Relaxed structures: Pd3Ga7 with In on 6 of 14 Ga sites

The cell and atoms relaxed within their starting symmetry. The learned potential PET-MAD chose the sites of any additives.

The crystal (Ga8In6Pd6), relaxed in r2SCAN:
{"group": "Im-3m", "cell": {"a": 9.094}, "sites": [["Ga", "16f", 0.1626, 0.1626, 0.1626], ["In", "12d", 0, 0.25, 0.5], ["Pd", "12e", 0, 0, 0.3321]]}
